Relaxed structures from a DFT study of Si on Ga's site next to a vacancy of O in InGaZnO4 (P2/m)

They can include metastable forms and reference structures, such as a clean host or a free molecule. Learned potentials proposed many of the starting structures, and made any amorphous part.

A periodic cell (Ga23In24O95SiZn24, charge +3), relaxed in HSE06:
167
Lattice="-9.4983 3.2922 -8.6329 -2.0037 -9.8765 8.6329 -7.7547 6.5843 8.6329" pbc="T T T"
O -11.41 4.886 -5.432
O -8.653 3.298 -5.308
In -7.614 1.643 -4.336
In -10.404 -0.141 -4.093
In -10.413 3.423 -4.127
O -12.359 3.217 -3.391
O -6.622 -0.013 -3.333
O -9.589 1.65 -3.241
O -9.481 -1.762 -3.141
Zn -12.444 -0.01 -1.308
Zn -6.687 -0.013 -1.337
Zn -12.451 3.281 -1.319
Zn -6.678 3.286 -1.333
Zn -12.449 6.591 -1.339
Ga -15.319 8.227 -1.264
Ga -9.536 -1.686 -1.179
O -10.454 -0.026 -1.174
Ga -9.553 1.633 -1.223
Ga -3.783 1.616 -1.242
Ga -9.537 4.973 -1.198
O -10.457 3.301 -1.123
O -10.475 -3.321 -1.011
O -4.671 -0.069 -0.982
O -13.478 1.636 -1.047
O -7.706 1.63 -0.974
O -13.472 4.93 -0.958
O -7.687 -1.653 -0.905
Si -1.978 -1.64 0.808
O -9.556 -4.968 0.948
O -9.548 -1.636 0.905
O -9.546 1.617 0.866
O -3.795 1.615 0.937
O -9.542 4.927 0.903
O -15.318 4.97 0.923
O -15.302 8.227 0.946
O -12.538 -0.005 0.989
O -6.755 -0.005 1.039
O -12.557 3.271 0.995
O -6.779 3.273 1.008
O -12.561 6.583 1.027
O -12.562 -3.337 1.053
O -6.765 -3.286 1.064
Ga -7.699 -4.938 1.24
Ga -13.445 -1.664 1.245
Ga -7.693 -1.642 1.248
O -1.18 -0.258 1.194
Ga -7.689 1.635 1.216
Ga -13.465 4.936 1.202
Zn -10.566 -6.615 1.342
Zn -10.568 -3.304 1.319
O -3.508 -1.637 1.32
Ga -13.449 1.628 1.261
Zn -10.569 3.275 1.26
Zn -4.788 -3.259 1.368
Zn -10.573 -0.009 1.356
Zn -4.786 -0.02 1.365
Zn -16.319 6.613 1.354
O -7.671 4.934 3.123
O -7.702 -4.944 3.187
O -13.444 -1.632 3.186
O -7.729 -1.627 3.191
O -13.449 1.62 3.187
O -7.722 1.653 3.161
O -10.613 3.271 3.238
O -13.454 4.924 3.15
O -10.606 6.613 3.234
O -13.46 8.253 3.174
O -10.602 -3.276 3.304
O -10.627 0.007 3.321
O -16.335 3.268 3.317
O -4.834 3.284 3.292
O -16.398 6.565 3.34
O -4.868 -3.261 3.353
O -4.877 -0.018 3.353
In -9.61 4.946 4.122
In -12.506 3.269 4.234
In -12.508 6.606 4.21
In -6.747 -6.583 4.342
In -9.607 -4.916 4.295
In -3.877 -4.933 4.316
In -12.495 -3.251 4.297
In -6.796 -3.299 4.311
In -15.373 -1.652 4.314
In -9.64 -1.629 4.341
In -6.81 0.027 4.32
In -15.377 1.629 4.344
In -3.881 1.642 4.299
In -9.645 1.657 4.281
In -6.74 3.294 4.259
In -15.338 4.903 4.309
In -12.504 0.009 4.364
In -4.064 -1.643 4.489
O -2.862 -3.214 5.243
O -8.671 3.343 5.237
O -8.667 -6.584 5.307
O -2.897 -6.589 5.315
O -14.392 -3.32 5.303
O -8.669 -3.28 5.328
O -14.405 -0.013 5.341
O -8.691 0.051 5.344
O -14.353 3.275 5.332
O -11.524 4.942 5.304
O -5.783 -8.273 5.447
O -5.8 -4.929 5.441
O -5.821 1.663 5.439
O -11.507 -4.845 5.486
O -11.56 -1.627 5.46
O -5.926 -1.633 5.479
O -17.318 1.602 5.455
O -11.537 1.703 5.47
Zn -8.651 3.248 7.14
Ga -11.626 4.943 7.122
Zn -8.646 6.637 7.134
Zn -2.946 -6.613 7.315
Zn -8.688 -3.269 7.314
Zn -14.445 0.008 7.332
Zn -8.705 0.044 7.337
Zn -14.442 3.29 7.321
Ga -5.797 -4.948 7.391
Ga -11.552 -1.611 7.406
Ga -5.841 -1.645 7.438
Ga -17.315 1.631 7.402
Ga -11.541 1.69 7.413
Ga -5.824 1.651 7.388
O -6.69 -6.618 7.573
O -12.473 -3.261 7.618
O -6.718 -3.309 7.608
O -18.266 -0.017 7.638
O -6.735 0.018 7.613
O -12.45 0.053 7.593
O -6.766 3.305 7.625
O -3.944 -4.959 7.67
O -9.69 -4.932 7.717
O -15.489 -1.646 7.694
O -9.703 -1.609 7.713
O -15.475 1.658 7.719
O -12.424 3.377 7.675
O -3.93 -8.32 7.772
O -9.687 1.754 7.792
O -9.79 4.942 7.752
O -5.78 -4.953 9.54
O -5.778 -1.639 9.536
O -11.54 -1.609 9.55
O -11.551 1.684 9.593
O -8.786 -3.265 9.667
O -14.544 0.001 9.651
O -8.803 0.065 9.696
Ga -9.677 -4.934 9.809
Ga -15.457 -1.641 9.85
O -8.935 3.565 9.84
Ga -3.973 -8.276 9.904
Zn -6.809 -6.591 9.933
Zn -12.571 -3.268 9.876
Zn -6.804 -3.301 9.938
Ga -9.695 -1.615 9.853
Ga -9.724 1.703 9.923
Zn -12.573 0.019 9.953
Zn -6.814 0.01 9.958
O -9.698 -1.64 11.805
O -6.831 -3.3 11.93
O -12.615 0.02 11.944
O -9.662 1.695 11.855
In -8.739 -3.304 12.884
In -11.633 -1.635 12.893
In -8.744 -0.046 12.943
O -10.67 -3.324 13.864
O -7.83 -4.945 14.064

A periodic cell (Ga23In24O95SiZn24, charge +1), relaxed in HSE06:
167
Lattice="-9.4983 3.2922 -8.6329 -2.0037 -9.8765 8.6329 -7.7547 6.5843 8.6329" pbc="T T T"
O -11.427 4.882 -5.449
O -8.637 3.292 -5.322
In -7.621 1.644 -4.324
In -10.471 -0.038 -4.187
In -10.473 3.326 -4.194
O -6.632 -0.004 -3.321
O -12.402 3.291 -3.283
O -9.528 -1.689 -3.166
O -9.536 1.646 -3.165
Zn -12.447 -0.03 -1.281
Zn -6.621 -0.039 -1.326
Zn -12.464 3.3 -1.281
Zn -6.674 3.281 -1.322
Zn -12.461 6.596 -1.327
Ga -9.539 -1.671 -1.21
Ga -9.526 1.63 -1.206
Ga -3.779 1.592 -1.233
Ga -9.545 4.956 -1.22
Ga -15.353 8.233 -1.241
O -10.453 -0.019 -1.069
O -10.453 3.292 -1.051
O -10.473 -3.309 -1.02
O -4.616 -0.101 -0.995
O -7.692 -1.651 -0.917
O -13.475 1.631 -0.945
O -7.67 1.613 -0.928
O -13.51 4.958 -0.925
O -9.556 -4.969 0.937
O -9.534 -1.656 0.926
O -9.523 1.624 0.9
O -3.8 1.631 0.941
O -9.537 4.942 0.916
O -15.343 4.971 0.925
O -15.297 8.229 0.945
O -6.756 -3.289 1.047
O -12.543 -0.018 1.021
O -6.74 -0.02 1.047
O -12.562 3.292 1.009
O -6.778 3.289 1.024
O -12.556 6.591 1.027
O -12.554 -3.347 1.053
O -3.502 -1.644 1.138
O -1.182 -0.265 1.112
Ga -7.697 -4.935 1.228
Ga -13.453 -1.676 1.242
Ga -7.685 -1.649 1.242
Ga -13.458 1.633 1.237
Ga -7.669 1.631 1.224
Ga -13.484 4.948 1.209
Zn -10.577 -6.614 1.321
Zn -10.565 -3.305 1.319
Zn -4.771 -3.254 1.313
Zn -10.561 -0.012 1.332
Zn -4.764 -0.037 1.32
Zn -10.563 3.282 1.27
Zn -16.34 6.62 1.328
Si -1.949 -1.644 1.616
O -7.698 -4.939 3.18
O -13.449 -1.651 3.188
O -7.706 -1.638 3.191
O -13.452 1.631 3.182
O -7.696 1.644 3.172
O -10.609 3.267 3.249
O -13.478 4.934 3.154
O -7.681 4.942 3.152
O -13.453 8.245 3.184
O -10.603 -3.287 3.308
O -4.838 -3.261 3.318
O -1.916 -1.645 3.258
O -10.611 0.001 3.313
O -4.841 -0.021 3.327
O -16.353 3.281 3.321
O -4.849 3.286 3.317
O -16.389 6.582 3.319
O -10.605 6.615 3.255
In -9.626 4.941 4.186
In -6.748 -6.585 4.336
In -9.619 -4.932 4.3
In -3.877 -4.933 4.315
In -12.502 -3.286 4.301
In -6.759 -3.292 4.305
In -15.381 -1.65 4.324
In -9.63 -1.638 4.33
In -12.502 0.004 4.336
In -6.766 0.01 4.316
In -15.381 1.639 4.336
In -3.883 1.64 4.319
In -9.63 1.655 4.295
In -12.507 3.285 4.262
In -6.759 3.296 4.303
In -15.367 4.928 4.314
In -12.505 6.589 4.259
In -3.928 -1.645 4.425
O -8.659 -6.582 5.315
O -2.902 -6.589 5.322
O -14.396 -3.308 5.314
O -8.654 -3.288 5.319
O -2.903 -3.292 5.344
O -14.401 -0.007 5.331
O -8.667 0.029 5.33
O -14.378 3.282 5.327
O -8.676 3.325 5.279
O -11.544 4.937 5.321
O -5.802 -4.932 5.44
O -11.559 -1.641 5.446
O -5.826 1.663 5.45
O -5.788 -8.257 5.453
O -11.538 -4.905 5.464
O -5.844 -1.639 5.462
O -17.32 1.621 5.459
O -11.541 1.678 5.454
Zn -8.842 3.528 7.248
Ga -11.288 4.936 7.224
Zn -2.949 -6.654 7.319
Zn -8.692 -3.268 7.309
Zn -14.451 0.013 7.324
Zn -8.709 0.075 7.322
Zn -14.395 3.308 7.318
Zn -8.829 6.359 7.251
Ga -5.801 -4.956 7.392
Ga -11.554 -1.614 7.393
Ga -5.828 -1.644 7.415
Ga -17.34 1.619 7.404
Ga -11.54 1.705 7.401
Ga -5.869 1.678 7.396
O -6.686 -6.623 7.576
O -12.472 -3.27 7.603
O -6.712 -3.307 7.597
O -18.321 -0.021 7.638
O -12.451 0.049 7.582
O -6.734 0.011 7.603
O -6.833 3.324 7.627
O -12.381 3.394 7.649
O -3.957 -4.991 7.71
O -9.697 -4.934 7.707
O -15.504 -1.635 7.692
O -9.704 -1.602 7.698
O -15.481 1.666 7.714
O -3.922 -8.358 7.77
O -9.68 1.782 7.774
O -11.542 -1.617 9.545
O -5.797 -4.948 9.561
O -5.804 -1.639 9.559
O -11.556 1.664 9.582
O -8.793 -3.265 9.661
O -14.542 0 9.655
O -8.809 0.059 9.678
Ga -9.686 -4.929 9.837
O -8.938 3.558 9.75
Ga -3.973 -8.286 9.879
Zn -12.569 -3.272 9.901
Ga -15.456 -1.639 9.864
Ga -9.7 -1.615 9.861
Ga -9.727 1.703 9.881
Zn -6.812 -6.59 9.959
Zn -6.814 -3.297 9.957
Zn -12.57 0.012 9.959
Zn -6.825 0.008 9.961
O -9.699 -1.633 11.812
O -9.68 1.696 11.822
O -6.853 -3.296 11.949
O -12.61 0.009 11.949
In -8.759 -3.295 12.936
In -11.63 -1.646 12.93
In -8.755 -0.011 12.949
O -10.676 -3.318 13.917
O -7.828 -4.94 14.081

A periodic cell (Ga23In24O95SiZn24, charge +3), relaxed in DD-r2SCAN (24.7% exact exchange):
167
Lattice="-9.4467 3.2725 -8.5453 -1.9887 -9.8174 8.5453 -7.7065 6.545 8.5453" pbc="T T T"
O -11.348 4.858 -5.366
O -8.606 3.277 -5.245
In -7.573 1.632 -4.279
In -10.358 3.4 -4.077
In -10.348 -0.141 -4.038
O -6.583 -0.014 -3.281
O -12.292 3.195 -3.344
O -9.536 1.64 -3.194
O -9.428 -1.756 -3.094
Zn -12.373 -0.01 -1.28
Zn -6.646 -0.014 -1.3
Zn -12.381 3.26 -1.292
Zn -6.64 3.267 -1.299
Zn -12.378 6.55 -1.304
Ga -9.484 -1.678 -1.152
O -10.395 -0.027 -1.15
Ga -9.502 1.622 -1.199
Ga -3.764 1.604 -1.206
Ga -9.486 4.944 -1.172
Ga -15.235 8.176 -1.228
O -10.399 3.282 -1.098
O -10.417 -3.303 -0.984
O -13.405 1.626 -1.023
O -7.666 1.62 -0.955
O -7.645 -1.644 -0.885
O -4.642 -0.074 -0.947
O -13.399 4.899 -0.94
Si -1.964 -1.632 0.824
O -9.494 -1.626 0.91
O -9.492 1.606 0.868
O -3.772 1.605 0.944
O -15.229 4.938 0.927
O -9.486 4.897 0.911
O -9.5 -4.939 0.952
O -12.466 -0.005 0.986
O -6.719 -0.005 1.035
O -12.487 3.251 0.993
O -6.741 3.253 1.005
O -12.49 6.542 1.026
O -15.214 8.175 0.952
O -12.491 -3.317 1.051
O -6.728 -3.268 1.062
Ga -7.654 -4.909 1.236
Ga -13.366 -1.653 1.239
Ga -7.649 -1.632 1.243
O -1.172 -0.255 1.199
Ga -7.646 1.625 1.209
Zn -10.512 3.255 1.246
Ga -13.387 4.904 1.196
Zn -10.511 -6.575 1.332
Zn -10.509 -3.284 1.31
O -3.484 -1.628 1.338
Zn -10.515 -0.009 1.345
Ga -13.372 1.617 1.25
Zn -16.231 6.57 1.346
Zn -4.763 -3.237 1.359
Zn -4.761 -0.024 1.355
O -7.679 1.643 3.138
O -13.378 4.893 3.128
O -7.623 4.903 3.1
O -7.657 -4.917 3.166
O -13.366 -1.621 3.163
O -7.685 -1.618 3.168
O -13.373 1.608 3.163
O -10.553 3.249 3.209
O -10.547 6.576 3.209
O -13.382 8.204 3.152
O -10.541 -3.255 3.279
O -4.843 -3.245 3.328
O -10.567 0.007 3.296
O -4.854 -0.016 3.327
O -16.24 3.246 3.295
O -4.807 3.265 3.269
O -16.302 6.523 3.318
In -9.555 4.915 4.082
In -9.591 1.647 4.247
In -12.433 3.248 4.199
In -6.703 3.274 4.228
In -12.435 6.565 4.179
In -6.708 -6.546 4.314
In -9.552 -4.887 4.263
In -3.856 -4.905 4.286
In -6.758 -3.28 4.28
In -12.423 -3.231 4.266
In -15.285 -1.643 4.286
In -9.585 -1.619 4.31
In -12.433 0.01 4.333
In -6.772 0.027 4.29
In -15.287 1.618 4.315
In -3.86 1.632 4.269
In -15.248 4.872 4.281
In -4.04 -1.634 4.447
O -2.846 -3.193 5.203
O -8.623 3.325 5.197
O -2.881 -6.553 5.279
O -8.617 -6.546 5.27
O -14.309 -3.301 5.266
O -8.62 -3.26 5.289
O -14.321 -0.014 5.305
O -8.643 0.053 5.307
O -14.266 3.254 5.297
O -11.455 4.911 5.262
O -5.749 -8.228 5.412
O -5.767 -4.9 5.402
O -11.44 -4.816 5.443
O -11.494 -1.618 5.421
O -5.893 -1.623 5.436
O -17.219 1.589 5.418
O -11.47 1.695 5.433
O -5.79 1.655 5.4
Zn -8.603 3.235 7.086
Ga -11.555 4.912 7.066
Zn -8.598 6.588 7.081
Zn -2.928 -6.577 7.263
Ga -5.764 -4.919 7.335
Zn -8.636 -3.248 7.26
Ga -11.486 -1.601 7.349
Zn -14.358 0.006 7.28
Zn -8.654 0.047 7.284
Ga -17.216 1.619 7.348
Ga -5.793 1.641 7.333
Zn -14.353 3.268 7.271
Ga -5.81 -1.636 7.377
Ga -11.474 1.68 7.36
O -6.649 -6.58 7.512
O -6.678 -3.29 7.545
O -12.376 0.053 7.533
O -9.635 -4.902 7.648
O -3.921 -4.93 7.603
O -12.399 -3.242 7.555
O -15.4 -1.637 7.628
O -9.648 -1.598 7.645
O -18.163 -0.019 7.581
O -6.696 0.017 7.55
O -6.73 3.284 7.568
O -12.347 3.359 7.621
O -3.906 -8.276 7.709
O -15.385 1.647 7.652
O -9.63 1.748 7.73
O -9.734 4.911 7.69
O -5.743 -4.924 9.456
O -11.47 -1.6 9.468
O -5.743 -1.631 9.453
O -11.479 1.674 9.514
O -8.733 -3.246 9.577
O -14.458 0 9.563
O -8.75 0.064 9.609
Ga -9.616 -4.905 9.717
Ga -3.944 -8.227 9.813
Zn -6.768 -6.552 9.838
Zn -6.764 -3.283 9.844
Zn -12.498 -3.248 9.78
Ga -15.364 -1.632 9.759
Ga -9.635 -1.606 9.762
Ga -9.661 1.692 9.834
O -8.878 3.54 9.759
Zn -12.499 0.019 9.859
Zn -6.773 0.007 9.864
O -9.638 -1.632 11.696
O -9.602 1.681 11.749
O -6.788 -3.281 11.82
O -12.54 0.018 11.834
In -8.685 -3.286 12.767
In -11.562 -1.627 12.775
In -8.689 -0.048 12.827
O -10.607 -3.309 13.737
O -7.783 -4.917 13.94

A periodic cell (Ga23In24O95SiZn24, charge +1), relaxed in DD-r2SCAN (24.7% exact exchange):
167
Lattice="-9.4467 3.2725 -8.5453 -1.9887 -9.8174 8.5453 -7.7065 6.545 8.5453" pbc="T T T"
O -11.363 4.851 -5.391
O -8.593 3.272 -5.268
In -7.579 1.635 -4.278
In -10.413 -0.038 -4.135
In -10.415 3.307 -4.143
O -6.596 -0.003 -3.281
O -12.333 3.274 -3.24
O -9.474 -1.681 -3.127
O -9.481 1.637 -3.125
Zn -12.375 -0.031 -1.255
Zn -6.578 -0.04 -1.302
Zn -12.393 3.282 -1.256
Zn -6.635 3.262 -1.299
Zn -12.39 6.557 -1.303
Ga -9.486 -1.663 -1.189
Ga -9.472 1.62 -1.185
Ga -3.758 1.582 -1.21
Ga -9.492 4.928 -1.2
Ga -15.27 8.183 -1.218
O -10.393 -0.019 -1.053
O -10.414 -3.29 -1.002
O -4.585 -0.105 -0.977
O -10.393 3.273 -1.036
O -7.65 -1.641 -0.905
O -13.4 1.621 -0.935
O -7.626 1.602 -0.917
O -13.438 4.93 -0.915
O -9.5 -4.94 0.932
O -9.477 -1.645 0.921
O -9.466 1.615 0.896
O -3.775 1.619 0.935
O -15.255 4.943 0.921
O -9.481 4.914 0.913
O -15.212 8.18 0.939
O -12.483 -3.329 1.044
O -6.717 -3.27 1.035
O -12.471 -0.018 1.01
O -6.7 -0.019 1.036
O -12.491 3.273 0.999
O -6.739 3.27 1.012
O -12.486 6.552 1.016
O -3.481 -1.634 1.128
O -1.174 -0.262 1.103
Ga -7.652 -4.905 1.213
Ga -13.373 -1.668 1.227
Ga -7.639 -1.639 1.226
Ga -13.379 1.623 1.223
Ga -7.622 1.621 1.208
Ga -13.406 4.919 1.195
Zn -10.525 -6.572 1.302
Zn -10.506 -3.284 1.3
Zn -4.745 -3.229 1.293
Zn -10.501 -0.011 1.313
Zn -4.736 -0.041 1.301
Zn -10.504 3.262 1.25
Zn -16.254 6.579 1.309
Si -1.937 -1.634 1.603
O -7.651 -4.91 3.148
O -7.65 1.634 3.139
O -13.399 4.905 3.122
O -7.634 4.913 3.118
O -13.371 -1.64 3.156
O -7.66 -1.629 3.158
O -1.904 -1.635 3.236
O -13.374 1.621 3.15
O -10.549 3.246 3.214
O -10.545 6.578 3.219
O -13.375 8.196 3.151
O -10.541 -3.267 3.273
O -4.808 -3.239 3.283
O -10.55 0.002 3.279
O -4.811 -0.023 3.292
O -16.257 3.261 3.287
O -4.821 3.267 3.283
O -16.296 6.542 3.286
In -9.57 4.912 4.138
In -12.433 3.266 4.223
In -12.432 6.549 4.219
In -6.708 -6.546 4.295
In -9.563 -4.903 4.258
In -3.854 -4.903 4.272
In -12.429 -3.266 4.259
In -6.719 -3.273 4.263
In -15.292 -1.64 4.285
In -9.573 -1.628 4.289
In -12.429 0.005 4.296
In -6.726 0.01 4.273
In -15.291 1.629 4.297
In -9.574 1.645 4.254
In -3.861 1.631 4.279
In -6.72 3.277 4.262
In -15.278 4.899 4.274
In -3.904 -1.635 4.388
O -8.626 3.306 5.23
O -8.608 -6.542 5.267
O -2.884 -6.549 5.274
O -14.311 -3.288 5.267
O -8.602 -3.269 5.27
O -2.887 -3.274 5.299
O -14.317 -0.007 5.285
O -8.615 0.029 5.282
O -14.293 3.263 5.28
O -11.475 4.909 5.272
O -5.754 -8.209 5.404
O -11.469 -4.873 5.414
O -5.767 -4.902 5.39
O -11.492 -1.631 5.397
O -5.812 -1.629 5.412
O -17.221 1.611 5.41
O -11.473 1.669 5.406
O -5.792 1.653 5.4
Zn -8.638 -3.246 7.245
Zn -8.796 3.52 7.183
Ga -11.212 4.907 7.16
Zn -8.783 6.309 7.187
Zn -2.93 -6.618 7.254
Ga -5.767 -4.926 7.326
Ga -11.487 -1.603 7.326
Ga -5.795 -1.633 7.348
Zn -14.364 0.014 7.261
Zn -8.656 0.079 7.257
Ga -17.242 1.607 7.338
Ga -11.471 1.696 7.336
Ga -5.838 1.67 7.33
Zn -14.305 3.289 7.256
O -6.644 -6.585 7.506
O -6.671 -3.287 7.526
O -12.398 -3.249 7.532
O -6.694 0.011 7.533
O -12.376 0.051 7.512
O -3.933 -4.964 7.635
O -9.64 -4.904 7.63
O -15.417 -1.625 7.616
O -9.647 -1.59 7.621
O -18.22 -0.02 7.567
O -15.392 1.657 7.636
O -6.799 3.305 7.555
O -12.303 3.379 7.578
O -3.896 -8.313 7.692
O -9.621 1.777 7.695
O -5.759 -4.919 9.468
O -11.47 -1.606 9.451
O -5.766 -1.63 9.467
O -11.483 1.657 9.489
O -8.739 -3.244 9.561
O -14.456 0.001 9.554
O -8.756 0.061 9.58
Ga -9.624 -4.899 9.734
O -8.882 3.536 9.654
Ga -3.942 -8.239 9.777
Zn -12.496 -3.25 9.794
Ga -15.366 -1.629 9.76
Ga -9.639 -1.603 9.757
Ga -9.662 1.696 9.779
Zn -6.77 -6.552 9.853
Zn -6.773 -3.278 9.852
Zn -12.496 0.015 9.852
Zn -6.784 0.008 9.855
O -9.638 -1.623 11.692
O -9.618 1.688 11.704
O -6.81 -3.277 11.828
O -12.534 0.01 11.826
In -8.705 -3.275 12.808
In -11.559 -1.636 12.801
In -8.7 -0.011 12.82
O -10.611 -3.298 13.78
O -7.78 -4.911 13.946

A periodic cell (Ga23In24O95SiZn24, charge +3), relaxed in r2SCAN:
167
Lattice="-9.5138 3.2959 -8.5977 -2.0024 -9.8877 8.5977 -7.7605 6.5918 8.5977" pbc="T T T"
O -11.432 4.896 -5.402
O -8.664 3.3 -5.288
In -7.627 1.644 -4.307
In -10.425 -0.136 -4.073
In -10.435 3.419 -4.114
O -12.382 3.217 -3.357
O -6.63 -0.012 -3.293
O -9.6 1.652 -3.212
O -9.497 -1.764 -3.113
Zn -12.461 -0.01 -1.287
Zn -6.694 -0.014 -1.304
Zn -12.47 3.282 -1.299
Zn -6.687 3.289 -1.304
Zn -12.467 6.596 -1.307
Ga -9.554 -1.687 -1.159
O -10.476 -0.026 -1.155
Ga -9.571 1.634 -1.204
Ga -3.792 1.615 -1.207
Ga -9.554 4.977 -1.18
Ga -15.345 8.235 -1.229
O -10.479 3.304 -1.098
O -10.496 -3.324 -0.985
O -13.494 1.636 -1.006
O -7.718 1.632 -0.958
O -7.699 -1.655 -0.891
O -4.679 -0.079 -0.941
O -13.49 4.932 -0.945
Si -1.977 -1.643 0.838
O -9.564 -1.636 0.915
O -9.563 1.616 0.874
O -3.802 1.618 0.943
O -9.555 4.931 0.916
O -15.339 4.972 0.928
O -9.57 -4.974 0.954
O -12.547 -0.008 0.99
O -6.761 -0.005 1.033
O -12.569 3.276 0.998
O -6.783 3.276 1.005
O -12.574 6.588 1.025
O -15.324 8.234 0.953
O -12.574 -3.341 1.05
O -6.771 -3.29 1.06
Ga -7.706 -4.944 1.241
Ga -13.459 -1.665 1.244
Ga -7.702 -1.643 1.247
O -1.177 -0.26 1.218
Ga -13.466 1.628 1.246
Ga -7.699 1.636 1.213
Ga -13.48 4.939 1.202
Zn -10.586 -6.622 1.334
Zn -10.583 -3.306 1.315
Zn -10.586 3.277 1.25
Zn -16.346 6.616 1.347
Zn -4.795 -3.258 1.357
O -3.505 -1.639 1.364
Zn -10.59 -0.009 1.352
Zn -4.793 -0.026 1.354
O -13.474 4.93 3.145
O -7.676 4.939 3.115
O -7.71 -4.952 3.182
O -13.462 -1.633 3.181
O -7.737 -1.629 3.186
O -13.469 1.618 3.177
O -7.732 1.654 3.155
O -10.627 3.271 3.222
O -10.622 6.624 3.221
O -13.476 8.264 3.168
O -10.615 -3.278 3.292
O -4.879 -3.274 3.334
O -10.641 0.007 3.313
O -4.889 -0.01 3.334
O -16.355 3.27 3.309
O -4.84 3.29 3.282
O -16.414 6.569 3.328
In -9.623 4.95 4.105
In -12.522 3.27 4.222
In -12.523 6.612 4.206
In -6.755 -6.593 4.342
In -9.62 -4.922 4.289
In -3.883 -4.941 4.313
In -12.511 -3.255 4.292
In -6.804 -3.303 4.307
In -15.393 -1.655 4.315
In -9.651 -1.631 4.337
In -6.818 0.027 4.319
In -15.394 1.63 4.34
In -3.888 1.644 4.298
In -9.657 1.659 4.275
In -6.749 3.298 4.254
In -15.357 4.908 4.31
In -4.059 -1.646 4.447
In -12.52 0.011 4.36
O -2.871 -3.215 5.243
O -8.684 3.35 5.232
O -8.678 -6.592 5.309
O -2.902 -6.601 5.32
O -14.41 -3.324 5.308
O -8.68 -3.284 5.329
O -14.422 -0.013 5.345
O -8.702 0.052 5.348
O -14.366 3.278 5.337
O -11.535 4.946 5.294
O -5.789 -8.289 5.45
O -5.807 -4.935 5.438
O -5.831 1.668 5.437
O -11.523 -4.854 5.475
O -11.574 -1.631 5.457
O -5.921 -1.635 5.469
O -17.34 1.6 5.455
O -11.551 1.708 5.47
Zn -8.663 3.259 7.129
Ga -11.638 4.947 7.11
Zn -8.659 6.634 7.124
Zn -2.949 -6.625 7.312
Zn -8.697 -3.271 7.308
Zn -14.459 0.007 7.327
Zn -8.714 0.049 7.333
Zn -14.455 3.293 7.318
Ga -5.805 -4.954 7.383
Ga -11.567 -1.612 7.397
Ga -5.848 -1.648 7.421
Ga -17.339 1.632 7.398
Ga -11.555 1.693 7.41
Ga -5.835 1.652 7.383
O -6.701 -6.627 7.562
O -12.491 -3.267 7.606
O -6.728 -3.313 7.593
O -18.3 -0.019 7.639
O -6.747 0.014 7.599
O -12.468 0.053 7.583
O -6.785 3.307 7.626
O -3.945 -4.964 7.651
O -9.701 -4.937 7.694
O -15.506 -1.648 7.677
O -9.712 -1.609 7.694
O -15.491 1.66 7.701
O -12.438 3.387 7.68
O -9.802 4.946 7.743
O -3.928 -8.339 7.76
O -9.693 1.764 7.781
O -5.786 -4.959 9.511
O -11.553 -1.612 9.524
O -5.79 -1.643 9.512
O -8.788 -3.27 9.629
O -14.553 0 9.615
O -11.562 1.683 9.567
O -8.806 0.065 9.661
Ga -9.683 -4.94 9.773
Zn -12.585 -3.273 9.836
Ga -15.471 -1.644 9.815
Ga -9.701 -1.617 9.818
O -8.937 3.569 9.83
Ga -3.971 -8.288 9.869
Zn -6.815 -6.598 9.896
Zn -6.811 -3.307 9.903
Zn -12.586 0.018 9.917
Zn -6.82 0.006 9.923
Ga -9.727 1.706 9.89
O -9.706 -1.644 11.765
O -9.672 1.69 11.817
O -6.835 -3.305 11.887
O -12.629 0.017 11.9
In -8.745 -3.309 12.847
In -11.644 -1.639 12.854
In -8.751 -0.048 12.908
O -10.682 -3.335 13.825
O -7.838 -4.952 14.031
